Relaxed structures from a DFT study of the aqueous cleavage of the Si-Si bond of Si(OH)-Si under the dimer of a nine-atom cage cut from Si(100) and capped with H (a cluster model of silicon) by water; 3 further explicit waters

They can include metastable forms and fragments. Learned potentials proposed many of the starting structures.

The reactants' complex (22 H, 5 O and 9 Si atoms, singlet), relaxed in B3LYP-D4 in a continuum of water:
36
pbc="F F F"
O -2.251 0.064 -0.078
Si -0.645 -0.373 -0.211
Si 0.328 0.442 -2.195
Si 2.077 -1.098 -2.504
Si 0.877 -3.106 -2.292
Si -0.267 -2.727 -0.271
Si 1.328 -3.134 1.409
Si 2.544 -1.125 1.354
Si 3.61 -0.907 -0.731
Si 0.767 0.407 1.51
O -1.043 3.753 0.006
O -1.779 3.081 2.551
O -3.097 0.723 2.33
O -2.949 2.372 -1.394
H -2.746 0.132 3.013
H 0.788 1.851 -2.06
H -0.62 0.366 -3.343
H 2.775 -0.947 -3.812
H 1.741 -4.317 -2.241
H -0.064 -3.252 -3.438
H -1.512 -3.53 -0.125
H 0.689 -3.296 2.745
H 2.151 -4.344 1.136
H 3.538 -0.992 2.456
H 4.658 -1.959 -0.865
H 4.291 0.417 -0.805
H 1.183 1.822 1.312
H 0.133 0.284 2.852
H -0.177 3.374 -0.21
H -1.685 3.279 -0.58
H -1.498 3.347 1.638
H -2.335 3.809 2.868
H -2.627 1.589 2.467
H -2.596 0.257 0.846
H -2.77 1.488 -0.993
H -2.815 2.251 -2.346

The products' complex (22 H, 5 O and 9 Si atoms, singlet), relaxed in B3LYP-D4 in a continuum of water:
36
pbc="F F F"
O 0.696 0.42 -2.969
Si 0.179 0.176 -1.417
Si -2.171 -0.105 -1.468
Si -2.533 -2.087 -0.247
Si -0.616 -3.366 -0.722
Si 1.092 -1.776 -0.457
Si 1.358 -1.365 1.834
Si -0.628 -0.568 2.81
Si -2.535 -1.73 2.073
Si -1.009 1.729 2.495
O -0.551 3.789 -0.781
O 3.41 0.551 -2.952
O 3.416 1.52 -0.369
O 0.652 1.418 -0.419
H 3.536 0.907 -2.038
H -2.915 1.058 -0.917
H -2.618 -0.324 -2.873
H -3.799 -2.766 -0.644
H -0.476 -4.53 0.195
H -0.65 -3.879 -2.12
H 2.381 -2.189 -1.081
H 1.749 -2.617 2.543
H 2.444 -0.369 2.055
H -0.514 -0.777 4.284
H -2.599 -3.058 2.747
H -3.747 -0.964 2.479
H -1.826 2.213 3.642
H 0.25 2.515 2.462
H -0.553 4.062 -1.712
H -1.489 3.697 -0.55
H 3.795 1.218 -3.541
H 1.684 0.469 -3.08
H 2.436 1.552 -0.272
H 3.71 0.886 0.302
H 0.22 2.306 -0.547
H -1.781 1.985 1.256

An intermediate (22 H, 5 O and 9 Si atoms, singlet), relaxed in B3LYP-D4 in a continuum of water:
36
pbc="F F F"
O 0.582 1.248 1.404
Si 0.989 -0.324 0.986
Si 1.085 -0.659 -1.357
Si -0.436 -2.413 -1.736
Si -0.34 -3.637 0.272
Si -0.489 -1.928 1.878
Si -2.68 -1.079 1.835
Si -3.183 -0.061 -0.226
Si -2.621 -1.579 -1.931
Si -2.038 2.006 -0.431
O 2.375 3.052 0.807
O 0.994 3.506 -1.292
O 2.558 -0.535 1.526
O 4.31 1.399 0.53
H 2.711 -0.705 2.47
H 2.467 -1.096 -1.709
H 0.772 0.563 -2.142
H -0.065 -3.23 -2.927
H -1.452 -4.621 0.384
H 0.946 -4.378 0.396
H -0.077 -2.36 3.245
H -3.609 -2.202 2.157
H -2.815 -0.084 2.941
H -4.682 0.001 -0.268
H -2.761 -0.917 -3.262
H -3.546 -2.751 -1.941
H -3.077 2.858 0.279
H -2.436 2.309 -1.864
H 1.706 2.396 1.196
H 1.933 3.292 -0.094
H 0.173 3.033 -1.003
H 1.303 3.006 -2.065
H -0.179 1.619 0.846
H 3.822 0.608 0.861
H 4.549 1.19 -0.387
H 3.211 2.478 0.623

An intermediate (22 H, 5 O and 9 Si atoms, singlet), relaxed in B3LYP-D4 in a continuum of water:
36
pbc="F F F"
O -1.607 -2.034 0.327
Si -1.239 -0.426 -0.177
Si -2.623 1.442 0.141
Si -1.089 3.224 -0.102
Si 0.386 2.389 -1.728
Si 0.925 0.272 -0.851
Si 2.481 0.695 0.85
Si 1.168 1.62 2.554
Si 0.198 3.624 1.822
Si -0.541 0.007 2.533
O -1.676 -0.801 -1.847
O -0.402 -2.763 -3.134
O 2.228 -3.363 0.059
O -0.152 -3.827 -0.849
H -1.538 -2.166 1.286
H -3.668 1.625 -0.918
H -3.333 1.491 1.448
H -1.772 4.48 -0.531
H 1.567 3.277 -1.929
H -0.303 2.26 -3.045
H 1.487 -0.602 -1.925
H 3.091 -0.578 1.34
H 3.6 1.541 0.341
H 1.967 1.875 3.793
H -0.67 4.178 2.903
H 1.209 4.676 1.508
H 0.108 -1.188 3.208
H -1.547 0.438 3.578
H -2.615 -1.001 -1.99
H 2.193 -2.789 0.842
H 0.436 -2.435 -3.496
H -0.86 -1.961 -2.748
H 2.744 -2.858 -0.591
H -0.764 -3.182 -0.347
H 0.791 -3.655 -0.494
H -0.178 -3.483 -1.83

A reactant or product on its own (16 H, 2 O and 9 Si atoms, singlet), relaxed in B3LYP-D4 in a continuum of water:
27
pbc="F F F"
O 3.258 2.354 1.108
Si 2.06 1.203 1.034
O 2.279 0.018 2.178
Si 0.042 2.417 1.288
Si -1.088 2.093 -0.756
Si -2.402 0.161 -0.538
Si -1.112 -1.538 0.442
Si -2.35 -3.521 0.616
Si 0.844 -1.894 -0.809
Si 1.989 0.136 -1.065
Si 0.62 1.597 -2.297
H 4.158 2.103 0.846
H 2.144 0.242 3.113
H -0.764 1.917 2.435
H 0.333 3.861 1.51
H -1.914 3.268 -1.154
H -3.594 0.434 0.314
H -2.886 -0.297 -1.87
H -0.714 -1.076 1.802
H -2.746 -3.973 -0.744
H -1.547 -4.598 1.255
H -3.584 -3.312 1.42
H 0.468 -2.454 -2.136
H 1.704 -2.894 -0.117
H 3.342 -0.051 -1.663
H 1.372 2.827 -2.672
H 0.088 0.978 -3.541
